Relaxed structures from a DFT study of Mn on Ag's site in Ag (Fm-3m)

They can include metastable forms and reference structures, such as a clean host or a free molecule. Learned potentials proposed many of the starting structures, and made any amorphous part.

A periodic cell (Ag107Mn, net moment 4.2 μB), relaxed in PBEsol:
108
Lattice="0 -12.1608 0 -12.1608 0 0 0 0 -12.1608" pbc="T T T"
Ag -8.11 -12.16 -12.16
Ag -4.051 -12.16 -12.16
Ag -8.11 -8.108 -12.16
Ag -4.051 -8.108 -12.16
Ag -10.135 -6.083 -12.16
Ag -2.026 -6.083 -12.16
Ag -10.135 -2.024 -12.16
Ag -2.026 -2.024 -12.16
Ag 0 -12.146 -12.146
Ag -10.149 -10.134 -12.146
Ag -2.012 -10.134 -12.146
Ag 0 -8.122 -12.146
Ag -10.149 -12.146 -10.134
Ag -2.012 -12.146 -10.134
Ag -8.104 -10.134 -10.134
Ag -4.057 -10.134 -10.134
Mn 0 -10.134 -10.134
Ag -10.149 -8.122 -10.134
Ag -6.08 -8.107 -10.134
Ag -2.012 -8.122 -10.134
Ag -8.109 -6.082 -10.134
Ag -4.052 -6.082 -10.134
Ag 0 -6.078 -10.134
Ag -10.134 -4.054 -10.134
Ag -6.08 -4.054 -10.134
Ag -2.027 -4.054 -10.134
Ag -8.109 -2.025 -10.134
Ag -4.052 -2.025 -10.134
Ag 0 -2.03 -10.134
Ag -6.08 0 -10.134
Ag -8.11 -12.16 -8.108
Ag -4.051 -12.16 -8.108
Ag 0 -12.146 -8.122
Ag -10.149 -10.134 -8.122
Ag -6.08 -10.134 -8.107
Ag -2.012 -10.134 -8.122
Ag -8.11 -8.108 -8.108
Ag -4.051 -8.108 -8.108
Ag 0 -8.122 -8.122
Ag -10.135 -6.083 -8.108
Ag -6.08 -6.081 -8.108
Ag -2.026 -6.083 -8.108
Ag -8.108 -4.054 -8.108
Ag -4.053 -4.054 -8.108
Ag 0 -4.054 -8.107
Ag -10.135 -2.024 -8.108
Ag -6.08 -2.026 -8.108
Ag -2.026 -2.024 -8.108
Ag -10.135 -12.16 -6.083
Ag -2.026 -12.16 -6.083
Ag -8.109 -10.134 -6.082
Ag -4.052 -10.134 -6.082
Ag 0 -10.134 -6.078
Ag -10.135 -8.108 -6.083
Ag -6.08 -8.108 -6.081
Ag -2.026 -8.108 -6.083
Ag -8.108 -6.081 -6.081
Ag -4.053 -6.081 -6.081
Ag 0 -6.082 -6.082
Ag -10.135 -4.054 -6.081
Ag -6.08 -4.054 -6.081
Ag -2.026 -4.054 -6.081
Ag -8.108 -2.027 -6.081
Ag -4.053 -2.027 -6.081
Ag 0 -2.025 -6.082
Ag -6.08 0 -6.081
Ag -10.134 -10.134 -4.054
Ag -6.08 -10.134 -4.054
Ag -2.027 -10.134 -4.054
Ag -8.108 -8.108 -4.054
Ag -4.053 -8.108 -4.054
Ag 0 -8.107 -4.054
Ag -10.135 -6.081 -4.054
Ag -6.08 -6.081 -4.054
Ag -2.026 -6.081 -4.054
Ag -8.108 -4.054 -4.054
Ag -4.053 -4.054 -4.054
Ag 0 -4.054 -4.054
Ag -10.135 -2.026 -4.054
Ag -6.08 -2.026 -4.054
Ag -2.026 -2.026 -4.054
Ag -8.108 0 -4.054
Ag -4.053 0 -4.054
Ag 0 0 -4.054
Ag -10.135 -12.16 -2.024
Ag -2.026 -12.16 -2.024
Ag -8.109 -10.134 -2.025
Ag -4.052 -10.134 -2.025
Ag 0 -10.134 -2.03
Ag -10.135 -8.108 -2.024
Ag -6.08 -8.108 -2.026
Ag -2.026 -8.108 -2.024
Ag -8.108 -6.081 -2.027
Ag -4.053 -6.081 -2.027
Ag 0 -6.082 -2.025
Ag -10.135 -4.054 -2.026
Ag -6.08 -4.054 -2.026
Ag -2.026 -4.054 -2.026
Ag -8.108 -2.027 -2.027
Ag -4.053 -2.027 -2.027
Ag 0 -2.025 -2.025
Ag -6.08 0 -2.026
Ag -6.08 -10.134 0
Ag -6.08 -6.081 0
Ag -8.108 -4.054 0
Ag -4.053 -4.054 0
Ag 0 -4.054 0
Ag -6.08 -2.026 0

A periodic cell (Ag107Mn, net moment 4.5 μB), relaxed in r2SCAN:
108
Lattice="0 -12.3141 0 -12.3141 0 0 0 0 -12.3141" pbc="T T T"
Ag 0 -12.303 -12.303
Ag -10.273 -10.262 -12.303
Ag -2.041 -10.262 -12.303
Ag 0 -8.221 -12.303
Ag -10.273 -12.303 -10.262
Ag -2.041 -12.303 -10.262
Ag -8.208 -10.262 -10.262
Ag -4.106 -10.262 -10.262
Mn 0 -10.262 -10.262
Ag -10.273 -8.221 -10.262
Ag -6.157 -8.21 -10.262
Ag -2.041 -8.221 -10.262
Ag -8.211 -6.159 -10.262
Ag -4.103 -6.159 -10.262
Ag 0 -6.156 -10.262
Ag -10.262 -4.105 -10.262
Ag -6.157 -4.105 -10.262
Ag -2.052 -4.105 -10.262
Ag -8.211 -2.051 -10.262
Ag -4.103 -2.051 -10.262
Ag 0 -2.054 -10.262
Ag -6.157 0 -10.262
Ag 0 -12.303 -8.221
Ag -10.273 -10.262 -8.221
Ag -6.157 -10.262 -8.21
Ag -2.041 -10.262 -8.221
Ag -8.211 -8.21 -8.21
Ag -4.103 -8.21 -8.21
Ag 0 -8.221 -8.221
Ag -10.263 -6.159 -8.21
Ag -6.157 -6.158 -8.21
Ag -2.052 -6.159 -8.21
Ag -8.21 -4.105 -8.21
Ag -4.104 -4.105 -8.21
Ag 0 -4.105 -8.21
Ag -10.263 -2.05 -8.21
Ag -6.157 -2.052 -8.21
Ag -2.052 -2.05 -8.21
Ag -8.211 0.001 -8.21
Ag -4.103 0.001 -8.21
Ag -8.211 -10.262 -6.159
Ag -4.103 -10.262 -6.159
Ag 0 -10.262 -6.156
Ag -10.263 -8.21 -6.159
Ag -6.157 -8.21 -6.158
Ag -2.052 -8.21 -6.159
Ag -8.21 -6.157 -6.157
Ag -4.104 -6.157 -6.157
Ag 0 -6.159 -6.159
Ag -10.262 -4.105 -6.158
Ag -6.157 -4.105 -6.158
Ag -2.052 -4.105 -6.158
Ag -8.21 -2.052 -6.157
Ag -4.104 -2.052 -6.157
Ag 0 -2.051 -6.159
Ag -10.263 0.001 -6.159
Ag -6.157 0.001 -6.158
Ag -2.052 0.001 -6.159
Ag -10.262 -10.262 -4.105
Ag -6.157 -10.262 -4.105
Ag -2.052 -10.262 -4.105
Ag -8.21 -8.21 -4.105
Ag -4.104 -8.21 -4.105
Ag 0 -8.21 -4.105
Ag -10.262 -6.158 -4.105
Ag -6.157 -6.158 -4.105
Ag -2.052 -6.158 -4.105
Ag -8.21 -4.105 -4.105
Ag -4.104 -4.105 -4.105
Ag 0 -4.105 -4.105
Ag -10.262 -2.052 -4.105
Ag -6.157 -2.052 -4.105
Ag -2.052 -2.052 -4.105
Ag -8.21 0.001 -4.105
Ag -4.104 0.001 -4.105
Ag 0 0 -4.105
Ag -8.211 -10.262 -2.051
Ag -4.103 -10.262 -2.051
Ag 0 -10.262 -2.054
Ag -10.263 -8.21 -2.05
Ag -6.157 -8.21 -2.052
Ag -2.052 -8.21 -2.05
Ag -8.21 -6.157 -2.052
Ag -4.104 -6.157 -2.052
Ag 0 -6.159 -2.051
Ag -10.262 -4.105 -2.052
Ag -6.157 -4.105 -2.052
Ag -2.052 -4.105 -2.052
Ag -8.21 -2.052 -2.052
Ag -4.104 -2.052 -2.052
Ag 0 -2.051 -2.051
Ag -10.263 0.001 -2.05
Ag -6.157 0.001 -2.052
Ag -2.052 0.001 -2.05
Ag -6.157 -10.262 0
Ag -8.211 -8.21 0.001
Ag -4.103 -8.21 0.001
Ag -10.263 -6.159 0.001
Ag -6.157 -6.158 0.001
Ag -2.052 -6.159 0.001
Ag -8.21 -4.105 0.001
Ag -4.104 -4.105 0.001
Ag 0 -4.105 0
Ag -10.263 -2.05 0.001
Ag -6.157 -2.052 0.001
Ag -2.052 -2.05 0.001
Ag -8.211 0.001 0.001
Ag -4.103 0.001 0.001

A periodic cell (Ag107Mn, net moment 4.4 μB), relaxed in RPBE:
108
Lattice="0 -12.6344 0 -12.6344 0 0 0 0 -12.6344" pbc="T T T"
Ag -8.426 -12.633 -12.633
Ag -4.208 -12.633 -12.633
Ag 0 -12.616 -12.616
Ag -10.547 -10.529 -12.616
Ag -2.088 -10.529 -12.616
Ag -8.426 -8.425 -12.633
Ag -4.208 -8.425 -12.633
Ag 0 -8.441 -12.616
Ag -10.53 -6.32 -12.633
Ag -2.104 -6.32 -12.633
Ag -10.53 -2.103 -12.633
Ag -2.104 -2.103 -12.633
Ag -10.547 -12.616 -10.529
Ag -2.088 -12.616 -10.529
Ag -8.422 -10.529 -10.529
Ag -4.212 -10.529 -10.529
Mn 0 -10.529 -10.529
Ag -10.547 -8.441 -10.529
Ag -6.317 -8.423 -10.529
Ag -2.088 -8.441 -10.529
Ag -8.426 -6.32 -10.529
Ag -4.208 -6.32 -10.529
Ag 0 -6.316 -10.529
Ag -10.529 -4.211 -10.529
Ag -6.317 -4.211 -10.529
Ag -2.105 -4.211 -10.529
Ag -8.426 -2.103 -10.529
Ag -4.208 -2.103 -10.529
Ag 0 -2.107 -10.529
Ag -6.317 0.001 -10.529
Ag -8.426 -12.633 -8.425
Ag -4.208 -12.633 -8.425
Ag 0 -12.616 -8.441
Ag -10.547 -10.529 -8.441
Ag -6.317 -10.529 -8.423
Ag -2.088 -10.529 -8.441
Ag -8.426 -8.425 -8.425
Ag -4.208 -8.425 -8.425
Ag 0 -8.441 -8.441
Ag -10.53 -6.32 -8.425
Ag -6.317 -6.318 -8.424
Ag -2.104 -6.32 -8.425
Ag -8.424 -4.211 -8.424
Ag -4.21 -4.211 -8.424
Ag 0 -4.211 -8.423
Ag -10.53 -2.103 -8.425
Ag -6.317 -2.105 -8.424
Ag -2.104 -2.103 -8.425
Ag -10.53 -12.633 -6.32
Ag -2.104 -12.633 -6.32
Ag -8.426 -10.529 -6.32
Ag -4.208 -10.529 -6.32
Ag 0 -10.529 -6.316
Ag -10.53 -8.425 -6.32
Ag -6.317 -8.424 -6.318
Ag -2.104 -8.425 -6.32
Ag -8.424 -6.318 -6.318
Ag -4.211 -6.318 -6.318
Ag 0 -6.32 -6.32
Ag -10.53 -4.211 -6.318
Ag -6.317 -4.211 -6.318
Ag -2.105 -4.211 -6.318
Ag -8.424 -2.105 -6.318
Ag -4.211 -2.105 -6.318
Ag 0 -2.103 -6.32
Ag -6.317 0.001 -6.318
Ag -10.529 -10.529 -4.211
Ag -6.317 -10.529 -4.211
Ag -2.105 -10.529 -4.211
Ag -8.424 -8.424 -4.211
Ag -4.21 -8.424 -4.211
Ag 0 -8.423 -4.211
Ag -10.53 -6.318 -4.211
Ag -6.317 -6.318 -4.211
Ag -2.105 -6.318 -4.211
Ag -8.424 -4.211 -4.211
Ag -4.21 -4.211 -4.211
Ag 0 -4.211 -4.211
Ag -10.53 -2.105 -4.211
Ag -6.317 -2.105 -4.211
Ag -2.105 -2.105 -4.211
Ag -8.424 0.001 -4.211
Ag -4.21 0.001 -4.211
Ag 0 0.001 -4.211
Ag -10.53 -12.633 -2.103
Ag -2.104 -12.633 -2.103
Ag -8.426 -10.529 -2.103
Ag -4.208 -10.529 -2.103
Ag 0 -10.529 -2.107
Ag -10.53 -8.425 -2.103
Ag -6.317 -8.424 -2.105
Ag -2.104 -8.425 -2.103
Ag -8.424 -6.318 -2.105
Ag -4.211 -6.318 -2.105
Ag 0 -6.32 -2.103
Ag -10.53 -4.211 -2.105
Ag -6.317 -4.211 -2.105
Ag -2.105 -4.211 -2.105
Ag -8.424 -2.105 -2.105
Ag -4.211 -2.105 -2.105
Ag 0 -2.103 -2.103
Ag -6.317 0.001 -2.105
Ag -6.317 -10.529 0.001
Ag -6.317 -6.318 0.001
Ag -8.424 -4.211 0.001
Ag -4.21 -4.211 0.001
Ag 0 -4.211 0.001
Ag -6.317 -2.105 0.001
